Relaxed crystal structures

BaPt3Sb2 (P-3m1), relaxed in r2SCAN:
{"group": "P-3m1", "cell": {"a": 4.551, "c": 7.735}, "sites": [["Ba", "1a", 0, 0, 0], ["Pt", "1b", 0, 0, 0.5], ["Pt", "2d", "1/3", "2/3", 0.6563], ["Sb", "2d", "1/3", "2/3", 0.2996]]}

Ba2Pt4CuSb3 (P-4m2), relaxed in r2SCAN:
{"group": "P-4m2", "cell": {"a": 4.694, "c": 10.504}, "sites": [["Pt", "1a", 0, 0, 0], ["Pt", "1b", 0.5, 0.5, 0], ["Cu", "1c", 0.5, 0.5, 0.5], ["Sb", "1d", 0, 0, 0.5], ["Sb", "2g", 0, 0.5, 0.1278], ["Pt", "2g", 0, 0.5, 0.384], ["Ba", "2g", 0, 0.5, 0.7438]]}

Ba2Pt4CuSb3 (C2), relaxed in r2SCAN:
{"group": "C2", "cell": {"a": 6.6, "b": 6.741, "c": 10.43, "beta": 91.69}, "sites": [["Pt", "2a", 0, 0.037, 0], ["Pt", "2a", 0, 0.4585, 0], ["Cu", "2b", 0, 0.4959, 0.5], ["Sb", "2b", 0, 0.0004, 0.5], ["Sb", "4c", 0.7204, 0.2481, 0.1242], ["Pt", "4c", 0.7428, 0.2477, 0.3839], ["Ba", "4c", 0.758, 0.2477, 0.7434]]}
